Relaxed crystal structures

YMo2Ga4 (I4/mmm), relaxed in r2SCAN:
{"group": "I4/mmm", "cell": {"a": 6.608, "c": 5.378}, "sites": [["Y", "2a", 0, 0, 0], ["Mo", "4d", 0, 0.5, 0.25], ["Ga", "8h", 0.3067, 0.3067, 0]]}

YMg2Ga (Cmcm), relaxed in r2SCAN:
{"group": "Cmcm", "cell": {"a": 4.409, "b": 10.678, "c": 7.713}, "sites": [["Y", "4c", 0, 0.4315, 0.25], ["Ga", "4c", 0, 0.7208, 0.25], ["Mg", "8f", 0, 0.1402, 0.0574]]}

YMg2Ga (Cmcm), relaxed in r2SCAN:
{"group": "Cmcm", "cell": {"a": 4.28, "b": 19.846, "c": 4.291}, "sites": [["Y", "4c", 0, 0.6911, 0.25], ["Ga", "4c", 0, 0.844, 0.25], ["Mg", "4c", 0, 0.0617, 0.25], ["Mg", "4c", 0, 0.4409, 0.25]]}

Y3Mg4Ga2 (P-62m), relaxed in r2SCAN:
{"group": "P-62m", "cell": {"a": 7.422, "c": 4.481}, "sites": [["Y", "3f", 0.5636, 0, 0], ["Mg", "3g", 0.2524, 0, 0.5], ["Ga", "2d", "1/3", "2/3", 0.5], ["Mg", "1a", 0, 0, 0]]}

Y2Mg5Ga2 (Amm2), relaxed in r2SCAN:
{"group": "Amm2", "cell": {"a": 4.549, "b": 12.43, "c": 7.317}, "sites": [["Y", "4d", 0, 0.283, 0.718], ["Mg", "2a", 0, 0, 0.5456], ["Mg", "2a", 0, 0, -0.0278], ["Mg", "2b", 0.5, 0, 0.2455], ["Mg", "4e", 0.5, 0.1265, 0.8723], ["Ga", "4e", 0.5, 0.3348, 0]]}

Y2GaAl7 (C2/m), relaxed in r2SCAN:
{"group": "I2/m", "cell": {"a": 6.255, "b": 4.44, "c": 13.574, "beta": 88.83}, "sites": [["Y", "4i", 0.2552, 0, 0.1113], ["Al", "4i", 0.2424, 0, 0.8839], ["Al", "4i", 0.9608, 0, 0.3033], ["Al", "4i", 0.5346, 0, 0.3006], ["Ga", "2c", 0.5, 0.5, 0], ["Al", "2b", 0, 0.5, 0]]}

YMg2Ga (Cmcm), relaxed in r2SCAN:
{"group": "Cmcm", "cell": {"a": 4.144, "b": 23.607, "c": 3.97}, "sites": [["Y", "4c", 0, 0.4342, 0.25], ["Ga", "4c", 0, 0.0323, 0.25], ["Mg", "4c", 0, 0.1516, 0.25], ["Mg", "4c", 0, 0.2861, 0.25]]}

Y5Mg9Ga4 (Amm2), relaxed in r2SCAN:
{"group": "Amm2", "cell": {"a": 8.971, "b": 12.737, "c": 7.378}, "sites": [["Y", "4d", 0, 0.2814, 0.7142], ["Y", "4e", 0.5, 0.2825, 0.718], ["Y", "2b", 0.5, 0, 0.5585], ["Mg", "2a", 0, 0, 0.5572], ["Mg", "2a", 0, 0, 0.9748], ["Mg", "2b", 0.5, 0, 0.0008], ["Mg", "4c", 0.239, 0, 0.2503], ["Mg", "8f", 0.2506, 0.126, 0.8707], ["Ga", "8f", 0.2499, 0.3324, -0.0026]]}
